Relaxed point defects in Fe5CoSc2Ti (P-3m1)

Each is one defect in a periodic cell, named by the atoms that it adds and removes. Nearby atoms may have rearranged, and its site needn't be the most stable one. Unless it was free, the lattice is the bulk crystal's, which may come from another functional.

One Sc vacancy (Co8Fe40Sc15Ti8, net moment 81.7 μB), relaxed in r2SCAN:
71
Lattice="-9.8837 0 0 4.9419 -8.5596 0 14.8256 -8.5596 11.9816" pbc="T T T"
Fe -2.472 -4.279 0.001
Fe 2.472 -4.279 0.001
Fe -4.942 -0.001 0.001
Fe 0 0 0.001
Sc -4.942 -5.715 0.535
Sc 0 -5.706 0.506
Sc -7.42 -1.422 0.535
Sc -2.463 -1.422 0.535
Fe -1.236 -7.843 2.041
Fe 1.236 -7.843 2.041
Fe -2.468 -5.708 2.041
Fe 2.468 -5.708 2.041
Fe -1.232 -3.568 2.041
Fe 1.232 -3.568 2.041
Fe 0 -9.983 2.058
Fe 4.942 -9.976 2.062
Fe 3.715 -7.851 2.062
Fe 6.169 -7.851 2.062
Fe -3.703 -3.568 2.058
Fe 3.703 -3.568 2.058
Ti 0 -5.706 3.507
Ti 2.623 -9.899 3.591
Ti 7.261 -9.899 3.591
Ti 4.942 -5.882 3.591
Co 4.942 -11.405 4.022
Co 9.884 -11.413 4.019
Co 2.478 -7.137 4.022
Co 7.406 -7.137 4.022
Sc 0 -8.566 4.48
Sc -2.477 -4.276 4.48
Sc 2.477 -4.276 4.48
Fe 3.708 -10.71 5.986
Fe 6.176 -10.71 5.986
Fe 8.649 -10.7 5.99
Fe 11.119 -10.7 5.99
Fe 2.463 -8.553 5.986
Fe 7.421 -8.553 5.986
Fe -1.233 -6.418 5.984
Fe 1.233 -6.418 5.984
Fe 3.697 -6.416 5.986
Fe 6.187 -6.416 5.986
Fe 0 -4.282 5.984
Fe 4.942 -4.279 5.99
Sc 4.942 -8.56 7.327
Sc 7.416 -12.838 7.485
Sc 12.352 -12.838 7.485
Sc 9.884 -8.563 7.485
Co 2.476 -9.983 7.953
Co 7.408 -9.983 7.953
Co 0 -5.706 7.959
Co 4.942 -5.712 7.953
Ti 4.942 -11.395 8.446
Ti 2.486 -7.142 8.446
Ti 7.397 -7.142 8.446
Ti 9.884 -11.413 8.474
Fe 6.18 -13.551 9.93
Fe 8.65 -13.553 9.937
Fe 11.118 -13.553 9.937
Fe 13.587 -13.551 9.93
Fe 7.413 -11.411 9.937
Fe 12.355 -11.411 9.937
Fe 3.715 -9.268 9.913
Fe 6.169 -9.268 9.913
Fe 8.647 -9.274 9.937
Fe 11.12 -9.274 9.937
Fe 4.942 -7.143 9.913
Fe 9.884 -7.136 9.93
Sc 12.35 -15.695 11.461
Sc 17.301 -15.695 11.461
Sc 9.884 -11.413 11.479
Sc 14.826 -11.408 11.461

One Ti vacancy (Co8Fe40Sc16Ti7, net moment 82.5 μB), relaxed in r2SCAN:
71
Lattice="-9.8837 0 0 4.9419 -8.5596 0 14.8256 -8.5596 11.9816" pbc="T T T"
Fe 4.942 -8.562 0.009
Fe -2.469 -4.279 0.009
Fe 2.469 -4.279 0.009
Sc 0 -5.702 0.508
Sc -7.416 -1.429 0.508
Sc -2.467 -1.429 0.508
Sc -4.942 -5.706 0.676
Fe 0 -9.971 2.028
Fe -1.222 -7.854 2.028
Fe 1.222 -7.854 2.028
Fe 3.666 -7.884 2.037
Fe 6.218 -7.884 2.037
Fe -2.418 -5.722 2.037
Fe 2.418 -5.722 2.037
Fe -3.694 -3.513 2.037
Fe 3.694 -3.513 2.037
Fe 4.942 -9.984 2.051
Fe -1.237 -3.568 2.051
Fe 1.237 -3.568 2.051
Ti 2.483 -9.993 3.525
Ti 7.401 -9.993 3.525
Ti 0 -5.693 3.525
Co 0 -11.368 4.015
Co 4.942 -11.413 4.016
Co -2.433 -7.155 4.015
Co 2.433 -7.155 4.015
Sc 4.942 -8.381 4.438
Sc -2.626 -4.369 4.438
Sc 2.626 -4.369 4.438
Sc 0 -8.56 4.491
Fe 9.884 -12.83 6.037
Fe 3.707 -10.7 5.963
Fe 6.176 -10.7 5.963
Fe 8.646 -10.698 5.993
Fe 11.121 -10.698 5.993
Fe 2.471 -8.562 5.993
Fe 7.413 -8.562 5.993
Fe 1.233 -6.419 5.993
Fe 3.698 -6.424 6.037
Fe 6.185 -6.424 6.037
Fe 8.651 -6.419 5.993
Fe 0 -4.279 5.963
Sc 7.415 -12.84 7.478
Sc 12.353 -12.84 7.478
Sc 4.942 -8.558 7.478
Sc 9.884 -8.56 7.499
Co 9.884 -14.266 7.991
Co 2.478 -9.99 7.961
Co 7.405 -9.99 7.961
Co 0 -5.698 7.961
Ti 4.942 -11.413 8.446
Ti 9.884 -11.413 8.473
Ti 2.471 -7.133 8.473
Ti 7.413 -7.133 8.473
Fe 6.182 -13.55 9.935
Fe 13.586 -13.55 9.935
Fe 7.413 -11.418 9.935
Fe 12.354 -11.418 9.935
Fe 3.711 -9.27 9.935
Fe 6.173 -9.27 9.935
Fe 8.647 -9.273 9.937
Fe 11.12 -9.273 9.937
Fe 9.884 -7.132 9.937
Fe 8.65 -13.554 9.962
Fe 11.117 -13.554 9.962
Fe 4.942 -7.131 9.962
Sc 12.344 -15.686 11.473
Sc 17.308 -15.686 11.473
Sc 9.884 -11.425 11.473
Sc 14.826 -11.413 11.457
Fe 9.884 -8.56 11.966

One Fe vacancy (Co8Fe39Sc16Ti8, net moment 77.6 μB), relaxed in r2SCAN:
71
Lattice="-9.8837 0 0 4.9419 -8.5596 0 14.8256 -8.5596 11.9816" pbc="T T T"
Fe -2.471 -4.28 0.006
Fe -4.942 0 0
Fe 0 0 0
Sc -4.943 -5.706 0.522
Sc 0.001 -5.706 0.522
Sc -7.413 -1.431 0.501
Sc -2.471 -1.428 0.521
Fe -0.002 -9.99 2.039
Fe 4.944 -9.99 2.039
Fe 1.232 -7.851 2.046
Fe 3.71 -7.851 2.046
Fe 2.471 -5.707 2.045
Fe 1.236 -3.571 2.042
Fe 3.706 -3.571 2.042
Fe -1.238 -7.856 2.052
Fe 6.18 -7.856 2.052
Fe -2.471 -5.714 2.05
Fe -3.705 -3.574 2.053
Fe -1.237 -3.574 2.053
Ti 2.471 -9.986 3.527
Ti 7.413 -10.022 3.453
Ti 0.005 -5.721 3.526
Ti 4.937 -5.721 3.526
Co 4.946 -11.413 4.023
Co 9.88 -11.413 4.023
Co 2.471 -7.139 4.019
Co 7.413 -7.14 4.038
Sc -0.02 -8.572 4.481
Sc 4.962 -8.572 4.481
Sc -2.471 -4.292 4.497
Sc 2.471 -4.28 4.491
Fe 3.718 -10.688 5.99
Fe 6.204 -10.684 6.003
Fe 8.622 -10.684 6.003
Fe 11.108 -10.688 5.99
Fe 2.471 -8.56 5.991
Fe 1.224 -6.431 5.991
Fe 3.718 -6.431 5.991
Fe 6.204 -6.435 5.979
Fe 8.622 -6.435 5.979
Fe 0 -4.28 5.991
Fe 4.942 -4.28 5.991
Sc 7.413 -12.827 7.484
Sc 12.355 -12.839 7.491
Sc 4.962 -8.547 7.501
Sc 9.864 -8.547 7.501
Co 7.413 -9.979 7.943
Co 2.471 -9.98 7.963
Co -0.004 -5.706 7.959
Co 4.946 -5.706 7.959
Ti 4.937 -11.398 8.456
Ti 9.889 -11.398 8.456
Ti 2.471 -7.133 8.455
Ti 7.413 -7.098 8.529
Fe 6.179 -13.545 9.929
Fe 8.647 -13.545 9.929
Fe 11.119 -13.548 9.939
Fe 13.59 -13.548 9.939
Fe 7.413 -11.405 9.931
Fe 12.355 -11.412 9.936
Fe 3.71 -9.268 9.935
Fe 6.18 -9.263 9.93
Fe 8.646 -9.263 9.93
Fe 11.116 -9.268 9.935
Fe 4.944 -7.129 9.942
Fe 9.882 -7.129 9.942
Sc 12.355 -15.688 11.481
Sc 17.297 -15.692 11.461
Sc 9.885 -11.414 11.459
Sc 14.824 -11.414 11.459
Fe 7.413 -12.839 11.975

One Co vacancy (Co7Fe40Sc16Ti8, net moment 78.7 μB), relaxed in r2SCAN:
71
Lattice="-9.8837 0 0 4.9419 -8.5596 0 14.8256 -8.5596 11.9816" pbc="T T T"
Fe -4.942 0 0.001
Sc -4.942 -5.706 0.494
Sc 0 -5.709 0.518
Sc -7.41 -1.425 0.518
Sc -2.473 -1.425 0.518
Fe 0 -9.987 2.046
Fe 4.942 -9.981 2.042
Fe -1.236 -7.846 2.046
Fe 1.236 -7.846 2.046
Fe 3.709 -7.842 2.045
Fe 6.174 -7.842 2.045
Fe -2.476 -5.706 2.045
Fe 2.476 -5.706 2.045
Fe -3.709 -3.571 2.045
Fe -1.24 -3.569 2.042
Fe 1.24 -3.569 2.042
Fe 3.709 -3.571 2.045
Ti 2.478 -9.99 3.524
Ti 7.406 -9.99 3.524
Ti 0 -5.698 3.524
Ti 4.942 -5.706 3.536
Co 4.942 -11.413 4.015
Co 9.884 -11.419 4.027
Co 2.476 -7.13 4.027
Co 7.408 -7.13 4.027
Sc 0 -8.56 4.483
Sc 4.942 -8.553 4.504
Sc -2.477 -4.283 4.504
Sc 2.477 -4.283 4.504
Fe 4.942 -12.84 5.996
Fe 3.706 -10.699 5.996
Fe 6.178 -10.699 5.996
Fe 8.647 -10.706 5.992
Fe 11.12 -10.706 5.992
Fe 2.478 -8.557 5.992
Fe 7.406 -8.557 5.992
Fe 1.241 -6.415 5.992
Fe 8.643 -6.415 5.992
Fe 9.884 -12.86 6.057
Fe 3.725 -6.409 6.057
Fe 6.159 -6.409 6.057
Sc 7.396 -12.83 7.506
Sc 12.371 -12.83 7.506
Sc 4.942 -8.579 7.506
Sc 9.884 -8.56 7.471
Co 2.469 -9.985 7.964
Co 7.414 -9.985 7.964
Co 0 -5.708 7.964
Ti 4.942 -11.413 8.466
Ti 9.884 -11.345 8.451
Ti 2.412 -7.167 8.451
Ti 7.472 -7.167 8.451
Fe 6.185 -13.553 9.937
Fe 8.661 -13.56 9.876
Fe 11.106 -13.56 9.876
Fe 13.582 -13.553 9.937
Fe 7.417 -11.419 9.937
Fe 12.35 -11.419 9.937
Fe 3.71 -9.266 9.937
Fe 6.174 -9.266 9.937
Fe 8.65 -9.272 9.932
Fe 11.118 -9.272 9.932
Fe 4.942 -7.118 9.876
Fe 9.884 -7.135 9.932
Sc 12.352 -15.691 11.451
Sc 17.3 -15.691 11.451
Sc 9.884 -11.416 11.451
Sc 14.826 -11.413 11.465
Fe 7.413 -12.84 11.975
Fe 12.354 -12.84 11.975
Fe 4.942 -8.559 11.975
